Relaxed structures from a DFT study of these cases:
- dichlorobis(cyclopentadienyl)hafnium adsorbed on a full inhibitor layer of butanethiol (bound by BuSH + OH* → C4H9S* + H2O; 3.3 per nm²) on amorphous HfO2 with 6.7 OH per nm²
- the reaction [C4H9S]* + HfCp2Cl2 → Cl* + [C4H9S]Hf(C5H5)2Cl (HfCp2Cl2 = dichlorobis(cyclopentadienyl)hafnium) at a full inhibitor layer of butanethiol (bound by BuSH + OH* → C4H9S* + H2O; 3.3 per nm²) on amorphous HfO2 with 6.7 OH per nm²
- the reaction O-H* + HfCp2Cl2 → O-Hf(C5H5)2Cl* + HCl (HfCp2Cl2 = dichlorobis(cyclopentadienyl)hafnium) at a full inhibitor layer of butanethiol (bound by BuSH + OH* → C4H9S* + H2O; 3.3 per nm²) on amorphous HfO2 with 6.7 OH per nm²
- the reaction O-H* + HfCp2Cl2 → O-Hf(C5H5)Cl2* + CpH (HfCp2Cl2 = dichlorobis(cyclopentadienyl)hafnium) at a full inhibitor layer of butanethiol (bound by BuSH + OH* → C4H9S* + H2O; 3.3 per nm²) on amorphous HfO2 with 6.7 OH per nm²
- dichlorobis(cyclopentadienyl)hafnium adsorbed on a full inhibitor layer of butanethiol (bound by BuSH + OH* → C4H9S* + H2O; 3.3 per nm²), less one molecule per cell, on amorphous HfO2 with 6.7 OH per nm²
- the reaction O-H* + HfCp2Cl2 → O-Hf(C5H5)2Cl* + HCl (HfCp2Cl2 = dichlorobis(cyclopentadienyl)hafnium) at a full inhibitor layer of butanethiol (bound by BuSH + OH* → C4H9S* + H2O; 3.3 per nm²), less one molecule per cell, on amorphous HfO2 with 6.7 OH per nm²
- the reaction [C4H9S]* + HfCp2Cl2 → Cl* + [C4H9S]Hf(C5H5)2Cl (HfCp2Cl2 = dichlorobis(cyclopentadienyl)hafnium) at a full inhibitor layer of butanethiol (bound by BuSH + OH* → C4H9S* + H2O; 3.3 per nm²), less one molecule per cell, on amorphous HfO2 with 6.7 OH per nm²
- the reaction O-H* + HfCp2Cl2 → O-Hf(C5H5)Cl2* + CpH (HfCp2Cl2 = dichlorobis(cyclopentadienyl)hafnium) at a full inhibitor layer of butanethiol (bound by BuSH + OH* → C4H9S* + H2O; 3.3 per nm²), less one molecule per cell, on amorphous HfO2 with 6.7 OH per nm²

They can include metastable forms and reference structures, such as a clean host or a free molecule. Learned potentials proposed many of the starting structures, and made any amorphous part.

A slab (C26ClH55Hf29O59S4), relaxed in r2SCAN+rVV10 with the first 49 atoms held:
174
Lattice="11.0452 0 0 -0.3012 10.8186 0 0 0 35" pbc="T T F"
H 3.936 6.808 6
O 4.147 7.473 6.655
H 0.503 1.544 7.021
H 2.618 3.776 7.005
O 1.034 0.885 7.479
O 1.971 3.436 7.627
H 6.892 8.544 7.691
O 1.544 9.102 7.869
O 9.528 8.735 8.066
Hf 3.057 7.979 8.209
H 4.377 10.627 8.22
O 2.018 6.307 8.3
O 4.565 9.685 8.311
O 6.901 8.257 8.61
Hf -0.088 9.996 8.559
O 10.165 4.413 8.75
Hf 2.333 1.742 8.914
O 4.261 1.958 8.916
Hf 1.026 4.792 8.981
H 6.879 6.044 8.958
O 9.872 0.572 9.287
O 6.962 5.309 9.578
O 7.571 2.533 9.751
Hf 8.725 8.243 9.782
O 1.72 0.124 9.932
Hf 5.617 9.168 10.042
O 1.548 3.061 10.13
Hf 8.717 4.309 10.109
O 3.958 7.954 10.117
Hf 5.618 2.347 10.356
O 9.403 6.454 10.389
O 10.53 9.066 10.431
O 5.564 0.263 10.567
Hf 8.797 1.012 10.78
O 7.66 9.826 10.836
O 0.983 5.385 10.872
O 5.046 4.194 10.951
O 6.887 7.56 10.973
O 9.74 2.813 11.216
Hf 6.206 5.764 11.69
O 1.466 8.172 11.661
Hf 0.733 10.249 11.7
Hf -0.152 6.857 11.828
Hf 0.517 3.438 11.92
O 7.726 4.499 11.956
O 4.279 2.079 12.061
O 6.846 1.814 12.203
Hf 3.387 7.977 12.179
O 5.192 9.052 12.168
O 10.003 0.167 12.224
O 1.035 1.502 12.374
O 4.156 6.146 12.377
O 10.28 5.042 12.597
O 2.831 10.193 12.608
Hf 5.129 0.318 12.71
Hf 3.991 3.948 12.739
O 9.387 8.117 12.785
Hf 7.354 8.684 12.766
O 2.027 4.17 13.166
O 6.79 6.849 13.426
Hf 7.414 3.183 13.597
O 5.754 4.376 13.579
O 6.629 10.417 13.591
O 0.455 9.881 13.726
O 0.403 6.886 13.89
Hf 10.73 1.031 13.956
O 8.824 1.763 14.231
O -0.082 3.117 14.181
O 3.03 8.115 14.299
O 3.747 2.927 14.547
Hf 10.344 5.141 14.567
O 4.385 0.369 14.654
Hf 10.125 8.6 14.729
O 8.334 4.73 14.777
Hf 2.297 10.167 14.754
O 7.93 8.648 14.908
O 1.486 1.134 15.077
O 6.506 1.981 15.071
Hf 1.843 3.168 15.054
Hf 7.864 0.262 15.18
H 5.369 4.387 15.217
Hf 7.555 6.599 15.309
O 9.557 10.525 15.33
Hf 1.86 6.964 15.48
H 4.928 7.352 15.49
O 9.587 6.803 15.609
O 1.005 5.002 15.686
O 0.887 8.615 15.929
O 5.616 6.947 16.04
Hf 4.758 2.001 16.123
O 5.258 4.124 16.159
O 2.794 2.909 16.848
O 3.189 6.329 16.755
S 3.121 10.59 17.243
H 1.104 0.324 17.287
H 6.955 8.789 17.266
S 6.825 0.337 17.436
H 10.543 1.434 17.567
Hf 4.833 5.603 17.578
H 2.432 2.526 17.651
S 7.382 6.186 17.862
H 5.379 9.135 17.963
C 6.434 9.412 17.989
C 1.492 10.809 18.06
H 0.058 2.991 18.223
H 8.103 3.955 18.343
H 9.459 5.119 18.362
H 1.165 9.809 18.356
C 10.613 2.042 18.473
S 5.379 3.098 18.494
H 2.08 4.596 18.586
C 8.427 4.941 18.681
H 8.969 8.545 18.73
H 9.591 2.274 18.771
H 8.863 10.29 18.927
H 0.807 6.912 18.971
H 2.338 1.842 19.087
C 1.747 0.933 19.256
O 4.338 6.211 19.376
C 7.045 9.234 19.365
C 8.563 9.336 19.373
C 1.697 4.945 19.534
C 0.307 1.321 19.597
H 4.668 1.152 19.65
C 1.037 6.182 19.736
H 6.756 8.24 19.721
H 4.151 9.111 19.68
H 10.802 0.418 19.869
C 4.98 2.142 19.998
H 2.233 0.47 20.12
H 6.618 9.97 20.055
C 8.283 5.087 20.188
H 7.036 1.711 20.382
H 0.31 1.956 20.487
H 4.135 2.617 20.494
H 7.222 5.014 20.454
H 8.608 6.093 20.478
H 1.644 9.091 20.593
H 8.74 3.051 20.702
H 10.137 4.11 20.673
C 3.85 8.817 20.674
C 1.822 4.311 20.785
C 9.127 9.208 20.782
H 10.22 9.211 20.787
C 6.156 2.026 20.953
H 2.315 3.373 20.985
C 9.085 4.054 20.968
Hf 3.238 6.409 20.955
C 0.706 6.278 21.111
C 2.52 8.795 21.149
H 8.795 8.276 21.249
H 6.37 3.017 21.363
H 8.79 10.032 21.417
H 0.176 7.094 21.574
H 5.749 8.166 21.644
H 5.891 0.016 21.68
C 4.684 8.321 21.703
C 1.214 5.141 21.765
C 5.909 1.03 22.088
H 3.742 1.093 22.25
Cl 4.532 4.974 22.413
C 8.951 4.254 22.471
C 2.538 8.32 22.488
H 6.767 1.071 22.769
H 7.906 4.179 22.783
H 1.156 4.929 22.822
H 9.31 5.244 22.764
C 3.872 8.032 22.824
C 4.624 1.255 22.876
H 9.525 3.512 23.029
H 1.681 8.188 23.13
H 4.569 2.271 23.271
H 4.555 0.555 23.71
H 4.215 7.616 23.758

A slab (C26Cl2H56Hf29O59S4), relaxed in r2SCAN+rVV10 with the first 49 atoms held:
176
Lattice="11.0452 0 0 -0.3012 10.8186 0 0 0 35" pbc="T T F"
H 3.936 6.808 6
O 4.147 7.473 6.655
H 0.503 1.544 7.021
H 2.618 3.776 7.005
O 1.034 0.885 7.479
O 1.971 3.436 7.627
H 6.892 8.544 7.691
O 1.544 9.102 7.869
O 9.528 8.735 8.066
Hf 3.057 7.979 8.209
H 4.377 10.627 8.22
O 2.018 6.307 8.3
O 4.565 9.685 8.311
O 6.901 8.257 8.61
Hf -0.088 9.996 8.559
O 10.165 4.413 8.75
Hf 2.333 1.742 8.914
O 4.261 1.958 8.916
Hf 1.026 4.792 8.981
H 6.879 6.044 8.958
O 9.872 0.572 9.287
O 6.962 5.309 9.578
O 7.571 2.533 9.751
Hf 8.725 8.243 9.782
O 1.72 0.124 9.932
Hf 5.617 9.168 10.042
O 1.548 3.061 10.13
Hf 8.717 4.309 10.109
O 3.958 7.954 10.117
Hf 5.618 2.347 10.356
O 9.403 6.454 10.389
O 10.53 9.066 10.431
O 5.564 0.263 10.567
Hf 8.797 1.012 10.78
O 7.66 9.826 10.836
O 0.983 5.385 10.872
O 5.046 4.194 10.951
O 6.887 7.56 10.973
O 9.74 2.813 11.216
Hf 6.206 5.764 11.69
O 1.466 8.172 11.661
Hf 0.733 10.249 11.7
Hf -0.152 6.857 11.828
Hf 0.517 3.438 11.92
O 7.726 4.499 11.956
O 4.279 2.079 12.061
O 6.846 1.814 12.203
Hf 3.387 7.977 12.179
O 5.192 9.052 12.168
O 9.958 0.168 12.246
O 1.004 1.488 12.335
O 4.168 6.151 12.361
O 10.275 5.045 12.59
O 2.81 10.173 12.594
Hf 5.135 0.316 12.685
Hf 7.372 8.708 12.748
Hf 4.02 3.966 12.773
O 9.401 8.105 12.798
O 2.045 4.135 13.19
O 6.814 6.873 13.405
Hf 7.37 3.196 13.601
O 5.771 4.409 13.582
O 6.639 10.435 13.578
O 0.417 9.892 13.699
O 0.434 6.835 13.93
Hf 10.731 1.05 13.951
O -0.072 3.113 14.156
O 8.811 1.777 14.271
O 2.975 8.073 14.317
O 4.385 0.26 14.628
O 3.811 2.935 14.591
Hf 10.301 5.107 14.562
Hf 10.127 8.624 14.741
Hf 2.231 10.066 14.738
O 8.303 4.727 14.805
O 7.922 8.688 14.915
O 1.522 1.156 15.01
O 6.454 1.962 15.039
Hf 1.874 3.193 15.089
Hf 7.865 0.268 15.181
H 4.934 7.27 15.227
Hf 7.558 6.639 15.274
O 9.556 10.545 15.344
Hf 1.774 6.867 15.54
O 9.581 6.815 15.593
O 0.877 4.919 15.748
O 0.888 8.684 15.837
O 5.584 6.997 15.897
Hf 4.657 1.772 16.022
O 3.356 5.696 15.964
O 2.818 2.642 16.869
O 5.379 3.634 17.039
H 0.758 0.344 17.114
H 6.333 3.537 17.149
S 3.232 10.455 17.168
Hf 4.737 5.654 17.293
S 6.803 0.672 17.457
H 2.79 3.213 17.666
S 7.329 6.13 17.804
H 9.52 5.201 17.876
H 8.313 3.905 17.959
H 6.106 9.161 17.978
C 0.89 0.02 18.146
Cl 1.365 6.743 18.171
H 0.255 9.796 18.182
C 8.573 4.9 18.336
C 2.368 0.113 18.499
O 4.344 7.094 18.595
C 6.303 10.054 18.574
H 10.047 0.89 18.663
H 2.61 1.147 18.751
H 0.381 1.943 18.939
H 8.371 9.571 18.918
C 0.031 0.908 19.042
H 5.39 10.255 19.139
H 4.522 2.326 19.236
S 3.156 4.26 19.323
H 2.329 10.314 19.36
C 7.488 9.862 19.501
H 10.728 4.221 19.911
C 8.686 4.904 19.852
H 9.535 2.941 19.999
C 4.429 3.117 19.987
H 5.379 3.649 20.031
H 6.862 7.878 20.021
H 7.736 10.809 19.995
Hf 3.296 6.645 20.127
H 1.1 8.828 20.127
H 8.902 5.925 20.185
H 7.718 4.646 20.293
C 9.761 3.951 20.354
C 0.038 0.508 20.511
C 7.177 8.789 20.536
H 10.429 10.302 20.637
H 1.042 0.566 20.943
H 0.201 6.435 20.86
C 1.532 8.213 20.898
H 9.222 8.168 20.874
H 5.305 0.779 21.069
H 10.435 1.152 21.108
H 6.314 9.112 21.134
H 3.125 2.001 21.285
C 4.083 2.531 21.341
Cl 5.276 5.949 21.34
C 1.046 6.945 21.297
C 8.349 8.483 21.454
H 3.282 9.402 21.621
C 2.68 8.505 21.676
C 5.185 1.583 21.807
H 6.137 2.127 21.816
C 9.862 3.952 21.874
H 8.642 9.36 22.036
H 3.962 3.341 22.067
H 10.67 3.306 22.223
H 8.104 7.677 22.151
H 8.931 3.601 22.328
H 10.049 4.958 22.259
C 1.879 6.458 22.326
C 2.886 7.417 22.559
H 1.785 5.502 22.821
H 3.995 0.409 23.197
C 4.92 0.992 23.183
H 3.7 7.316 23.256
H 5.712 8.693 23.373
H 5.733 0.34 23.505
H 4.817 1.78 23.933
H 6.06 7.37 24.448
C 5.935 8.461 24.424
H 8.136 9.066 24.465
C 7.156 9.179 24.905
H 3.828 8.63 25.3
C 4.863 8.937 25.353
C 6.824 9.951 25.958
C 5.4 9.801 26.235
H 7.496 10.585 26.52
H 4.871 10.313 27.027

A slab (C21Cl2H50Hf29O59S4), relaxed in r2SCAN+rVV10 with the first 49 atoms held:
165
Lattice="11.0452 0 0 -0.3012 10.8186 0 0 0 35" pbc="T T F"
H 3.936 6.808 6
O 4.147 7.473 6.655
H 0.503 1.544 7.021
H 2.618 3.776 7.005
O 1.034 0.885 7.479
O 1.971 3.436 7.627
H 6.892 8.544 7.691
O 1.544 9.102 7.869
O 9.528 8.735 8.066
Hf 3.057 7.979 8.209
H 4.377 10.627 8.22
O 2.018 6.307 8.3
O 4.565 9.685 8.311
O 6.901 8.257 8.61
Hf -0.088 9.996 8.559
O 10.165 4.413 8.75
Hf 2.333 1.742 8.914
O 4.261 1.958 8.916
Hf 1.026 4.792 8.981
H 6.879 6.044 8.958
O 9.872 0.572 9.287
O 6.962 5.309 9.578
O 7.571 2.533 9.751
Hf 8.725 8.243 9.782
O 1.72 0.124 9.932
Hf 5.617 9.168 10.042
O 1.548 3.061 10.13
Hf 8.717 4.309 10.109
O 3.958 7.954 10.117
Hf 5.618 2.347 10.356
O 9.403 6.454 10.389
O 10.53 9.066 10.431
O 5.564 0.263 10.567
Hf 8.797 1.012 10.78
O 7.66 9.826 10.836
O 0.983 5.385 10.872
O 5.046 4.194 10.951
O 6.887 7.56 10.973
O 9.74 2.813 11.216
Hf 6.206 5.764 11.69
O 1.466 8.172 11.661
Hf 0.733 10.249 11.7
Hf -0.152 6.857 11.828
Hf 0.517 3.438 11.92
O 7.726 4.499 11.956
O 4.279 2.079 12.061
O 6.846 1.814 12.203
Hf 3.387 7.977 12.179
O 5.192 9.052 12.168
O 9.957 0.168 12.246
O 1.003 1.488 12.334
O 4.169 6.152 12.365
O 10.275 5.045 12.589
O 2.811 10.173 12.594
Hf 5.135 0.316 12.684
Hf 7.372 8.708 12.748
Hf 4.02 3.966 12.773
O 9.401 8.104 12.799
O 2.046 4.135 13.19
O 6.815 6.873 13.404
Hf 7.37 3.196 13.601
O 5.771 4.409 13.582
O 6.639 10.435 13.578
O 0.417 9.893 13.7
O 0.436 6.834 13.929
Hf 10.729 1.05 13.95
O -0.073 3.114 14.156
O 8.81 1.777 14.271
O 2.974 8.073 14.317
O 4.384 0.26 14.63
O 3.812 2.936 14.591
Hf 10.302 5.107 14.562
Hf 10.127 8.624 14.741
Hf 2.231 10.066 14.739
O 8.305 4.727 14.804
O 7.922 8.688 14.914
O 1.522 1.158 15.008
O 6.454 1.962 15.045
Hf 1.874 3.194 15.087
Hf 7.863 0.267 15.182
H 4.935 7.255 15.216
Hf 7.561 6.638 15.272
O 9.555 10.545 15.343
Hf 1.775 6.868 15.542
O 9.583 6.815 15.593
O 0.878 4.921 15.75
O 0.887 8.682 15.839
O 5.585 6.989 15.888
Hf 4.654 1.772 16.024
O 3.357 5.697 15.969
O 2.815 2.647 16.869
H 0.711 0.354 17.076
O 5.379 3.63 17.053
H 6.331 3.527 17.174
S 3.205 10.464 17.174
Hf 4.743 5.651 17.292
S 6.793 0.651 17.458
H 2.784 3.236 17.653
S 7.334 6.138 17.802
H 9.533 5.226 17.873
H 8.336 3.921 17.96
H 6.12 9.133 17.967
C 0.838 0.025 18.106
H 0.211 9.799 18.136
Cl 1.382 6.746 18.189
C 8.589 4.919 18.335
C 2.311 0.13 18.475
H 9.988 0.886 18.618
O 4.381 7.111 18.586
C 6.286 10.028 18.569
H 2.542 1.168 18.719
H 0.319 1.939 18.91
C 11.015 0.903 19.003
H 8.348 9.571 18.974
H 5.353 10.214 19.107
H 4.411 2.306 19.234
S 3.127 4.295 19.304
H 2.257 10.342 19.346
C 7.446 9.854 19.531
H 10.771 4.319 19.907
C 8.707 4.925 19.85
H 9.628 2.993 19.957
C 4.324 3.09 19.993
H 6.844 7.861 20.046
H 1.013 8.764 20.042
H 7.669 10.806 20.026
H 5.295 3.576 20.088
Hf 3.333 6.681 20.117
H 8.899 5.951 20.184
C 9.814 4.002 20.339
H 7.749 4.639 20.295
C 11.013 0.493 20.47
C 7.121 8.781 20.565
H 10.35 10.289 20.588
C 1.555 8.281 20.837
H 0.969 0.54 20.906
H 4.934 0.652 21.031
H 9.164 8.197 20.982
H 10.366 1.138 21.068
H 6.231 9.089 21.131
H 2.878 2.07 21.213
H 0.331 6.459 21.188
H 3.298 9.632 21.192
C 3.88 2.503 21.317
Cl 5.266 5.869 21.335
C 2.757 8.728 21.434
C 1.189 7.06 21.453
C 8.266 8.505 21.526
C 4.861 1.437 21.795
H 5.862 1.876 21.868
C 9.909 3.963 21.858
H 3.808 3.303 22.061
H 8.527 9.393 22.108
H 10.751 3.352 22.19
H 8.009 7.705 22.223
H 8.998 3.548 22.297
H 10.038 4.966 22.275
C 2.153 6.759 22.437
C 3.125 7.783 22.422
H 4.011 7.824 23.035
H 3.461 0.4 23.092
C 4.464 0.831 23.134
H 2.174 5.878 23.061
H 5.153 0.041 23.437
H 4.463 1.592 23.918

A slab (C16H46Hf28O59S4), relaxed in r2SCAN+rVV10 with the first 49 atoms held:
153
Lattice="11.0452 0 0 -0.3012 10.8186 0 0 0 30" pbc="T T F"
H 3.936 6.808 6
O 4.147 7.473 6.655
H 0.503 1.544 7.021
H 2.618 3.776 7.005
O 1.034 0.885 7.479
O 1.971 3.436 7.627
H 6.892 8.544 7.691
O 1.544 9.102 7.87
O 9.528 8.735 8.066
Hf 3.057 7.979 8.209
H 4.377 10.627 8.22
O 2.018 6.307 8.3
O 4.565 9.685 8.312
O 6.901 8.257 8.61
Hf -0.088 9.996 8.559
O 10.165 4.413 8.75
Hf 2.333 1.742 8.914
O 4.261 1.958 8.916
Hf 1.026 4.792 8.981
H 6.879 6.044 8.958
O 9.872 0.572 9.287
O 6.962 5.309 9.578
O 7.571 2.533 9.751
Hf 8.725 8.243 9.782
O 1.72 0.124 9.932
Hf 5.617 9.168 10.042
O 1.548 3.061 10.13
Hf 8.717 4.309 10.109
O 3.958 7.954 10.117
Hf 5.618 2.347 10.356
O 9.403 6.454 10.389
O 10.53 9.066 10.431
O 5.564 0.263 10.567
Hf 8.797 1.012 10.78
O 7.66 9.826 10.836
O 0.983 5.385 10.872
O 5.046 4.194 10.951
O 6.887 7.56 10.973
O 9.74 2.813 11.216
Hf 6.206 5.764 11.69
O 1.466 8.172 11.661
Hf 0.733 10.249 11.7
Hf -0.152 6.857 11.828
Hf 0.517 3.438 11.92
O 7.726 4.499 11.956
O 4.279 2.079 12.061
O 6.846 1.814 12.203
Hf 3.387 7.977 12.179
O 5.192 9.052 12.168
O 9.963 0.188 12.263
O 1.003 1.498 12.356
O 4.176 6.15 12.358
O 10.278 5.031 12.603
O 2.801 10.185 12.589
Hf 5.131 0.316 12.681
Hf 7.376 8.714 12.738
Hf 4.023 3.962 12.802
O 9.394 8.117 12.798
O 2.039 4.133 13.184
O 6.816 6.87 13.403
O 6.659 10.449 13.543
Hf 7.377 3.183 13.6
O 5.773 4.392 13.617
O 0.424 9.895 13.711
O 0.4 6.846 13.9
Hf 10.772 1.071 13.99
O 8.835 1.797 14.291
O -0.032 3.14 14.252
O 3.045 8.069 14.266
O 3.786 2.767 14.532
O 4.419 0.149 14.643
Hf 10.283 5.125 14.582
Hf 10.132 8.612 14.74
Hf 2.226 10.08 14.741
O 8.282 4.741 14.809
O 7.895 8.703 14.918
O 1.57 1.162 15.05
O 6.454 1.928 15.048
Hf 1.924 3.311 15.137
Hf 7.874 0.256 15.158
H 4.906 7.543 15.23
Hf 7.509 6.654 15.27
O 3.311 5.213 15.424
Hf 1.891 6.822 15.405
O 9.573 10.536 15.352
O 9.522 6.83 15.593
O 0.83 5.026 15.834
O 0.913 8.589 15.824
O 5.493 7.089 15.862
Hf 4.612 1.702 15.995
O 5.323 3.579 16.844
H 6.285 3.555 16.806
O 2.847 2.685 16.937
Hf 4.532 5.526 16.92
H 8.082 3.781 17.087
O 3.017 7.066 17.159
S 3.062 10.431 17.231
H 1.064 0.29 17.345
S 6.737 0.475 17.416
H 10.358 2.965 17.36
H 3.086 7.937 17.582
H 2.931 3.293 17.704
H 9.934 5.408 17.688
S 7.098 5.895 17.74
H 5.588 9.063 17.702
C 8.084 4.367 18.014
C 1.799 0.025 18.106
H 7.288 9.186 18.177
H 0.86 8.814 18.339
C 6.309 9.667 18.256
C 10.405 3.415 18.364
C 9.529 4.67 18.386
H 0.399 3.722 18.513
H 1.997 0.924 18.691
H 7.577 3.79 18.789
C 0.997 9.696 18.97
H 9.019 1.963 19.219
S 3.538 4.951 19.152
H 4.726 2.833 19.288
H -0.002 9.975 19.33
H 10.715 1.532 19.392
C 10.016 2.37 19.402
H 9.563 5.131 19.378
C 5.895 9.808 19.708
H 2.861 9.03 19.834
H 4.931 10.328 19.753
C 4.65 3.714 19.932
H 5.041 7.835 19.872
H 5.649 4.153 20.004
C 1.873 9.362 20.174
H 6.619 10.439 20.236
H 6.736 7.914 20.287
H 10.029 2.801 20.407
C 5.787 8.45 20.392
H 2.909 0.527 20.697
H 1.435 8.508 20.697
C 2.029 10.531 21.139
H 3.126 2.938 21.233
H 5.085 1.385 21.328
C 4.15 3.322 21.312
H 1.355 0.117 21.424
H 4.094 4.213 21.946
C 5.416 8.569 21.863
C 5.043 2.273 21.967
H 6.069 2.654 22.023
H 4.463 9.088 21.983
H 2.542 10.23 22.054
H 5.322 7.588 22.331
H 6.172 9.135 22.412
H 3.537 1.506 23.321
C 4.561 1.883 23.357
H 5.187 1.104 23.795
H 4.573 2.741 24.032

A slab (C16H46Hf28O59S4), relaxed in r2SCAN+rVV10 with the first 49 atoms held:
153
Lattice="11.0452 0 0 -0.3012 10.8186 0 0 0 30" pbc="T T F"
H 3.936 6.808 6
O 4.147 7.473 6.655
H 0.503 1.544 7.021
H 2.618 3.776 7.005
O 1.034 0.885 7.479
O 1.971 3.436 7.627
H 6.892 8.544 7.691
O 1.544 9.102 7.87
O 9.528 8.735 8.066
Hf 3.057 7.979 8.209
H 4.377 10.627 8.22
O 2.018 6.307 8.3
O 4.565 9.685 8.312
O 6.901 8.257 8.61
Hf -0.088 9.996 8.559
O 10.165 4.413 8.75
Hf 2.333 1.742 8.914
O 4.261 1.958 8.916
Hf 1.026 4.792 8.981
H 6.879 6.044 8.958
O 9.872 0.572 9.287
O 6.962 5.309 9.578
O 7.571 2.533 9.751
Hf 8.725 8.243 9.782
O 1.72 0.124 9.932
Hf 5.617 9.168 10.042
O 1.548 3.061 10.13
Hf 8.717 4.309 10.109
O 3.958 7.954 10.117
Hf 5.618 2.347 10.356
O 9.403 6.454 10.389
O 10.53 9.066 10.431
O 5.564 0.263 10.567
Hf 8.797 1.012 10.78
O 7.66 9.826 10.836
O 0.983 5.385 10.872
O 5.046 4.194 10.951
O 6.887 7.56 10.973
O 9.74 2.813 11.216
Hf 6.206 5.764 11.69
O 1.466 8.172 11.661
Hf 0.733 10.249 11.7
Hf -0.152 6.857 11.828
Hf 0.517 3.438 11.92
O 7.726 4.499 11.956
O 4.279 2.079 12.061
O 6.846 1.814 12.203
Hf 3.387 7.977 12.179
O 5.192 9.052 12.168
O 9.963 0.189 12.263
O 1.002 1.498 12.357
O 4.176 6.149 12.358
O 10.278 5.03 12.603
O 2.801 10.186 12.588
Hf 5.131 0.316 12.681
Hf 7.375 8.715 12.739
Hf 4.023 3.962 12.803
O 9.394 8.116 12.797
O 2.039 4.132 13.186
O 6.816 6.87 13.402
O 6.659 10.449 13.545
Hf 7.376 3.182 13.601
O 5.773 4.391 13.617
O 0.423 9.896 13.71
O 0.399 6.843 13.897
Hf 10.772 1.071 13.992
O 8.834 1.796 14.292
O -0.031 3.14 14.255
O 3.047 8.068 14.263
O 3.787 2.766 14.537
O 4.42 0.15 14.644
Hf 10.282 5.123 14.582
Hf 10.132 8.613 14.738
Hf 2.225 10.08 14.74
O 8.282 4.741 14.81
O 7.896 8.703 14.917
O 6.454 1.924 15.047
O 1.569 1.163 15.054
Hf 1.926 3.311 15.144
Hf 7.874 0.256 15.162
H 4.904 7.543 15.219
Hf 7.511 6.656 15.27
O 3.309 5.21 15.423
Hf 1.892 6.819 15.398
O 9.573 10.535 15.352
O 9.523 6.831 15.591
O 0.828 5.026 15.835
O 0.914 8.588 15.815
O 5.492 7.094 15.855
Hf 4.617 1.701 15.998
O 5.327 3.586 16.84
H 6.291 3.564 16.822
O 2.852 2.684 16.946
Hf 4.538 5.535 16.915
H 8.088 3.8 17.119
O 3.01 7.065 17.152
S 3.069 10.419 17.216
H 1.094 0.337 17.407
S 6.746 0.487 17.431
H 10.382 3.011 17.39
H 3.082 7.936 17.573
H 2.953 3.269 17.726
H 9.934 5.447 17.698
S 7.097 5.919 17.744
H 5.6 9.075 17.704
C 8.089 4.399 18.038
C 1.524 10.805 18.137
H 0.749 8.807 18.224
H 7.281 9.208 18.24
C 6.298 9.685 18.279
C 10.418 3.464 18.393
C 9.535 4.713 18.405
H 0.41 3.779 18.546
H 2.062 0.822 18.797
H 7.584 3.834 18.822
C 0.996 9.613 18.921
H 9.042 1.997 19.239
S 3.6 5.007 19.174
H 5.158 3.146 19.326
H 10.743 1.588 19.427
C 10.033 2.417 19.43
H 9.568 5.185 19.392
H 0.049 9.922 19.384
H 2.888 8.805 19.559
C 5.826 9.83 19.714
H 4.869 10.364 19.722
H 4.962 7.857 19.809
C 4.801 3.907 20.027
C 1.931 9.095 20.006
H 1.146 7.08 20.072
H 3.518 1.463 20.281
H 2.321 2.751 20.299
H 5.652 4.528 20.314
H 6.538 10.446 20.275
H 10.032 2.85 20.435
H 6.616 7.932 20.358
C 5.663 8.47 20.387
H 2.165 9.908 20.703
C 1.347 7.907 20.757
C 3.083 2.252 20.908
H 0.408 8.177 21.248
C 4.177 3.253 21.251
H 2.034 7.537 21.519
H 4.971 2.743 21.809
C 5.171 8.586 21.823
H 1.625 0.956 21.873
H 3.776 4.03 21.912
H 4.214 9.11 21.866
C 2.434 1.639 22.14
H 5.031 7.602 22.275
H 5.882 9.141 22.439
H 3.16 1.079 22.734
H 2.011 2.416 22.782
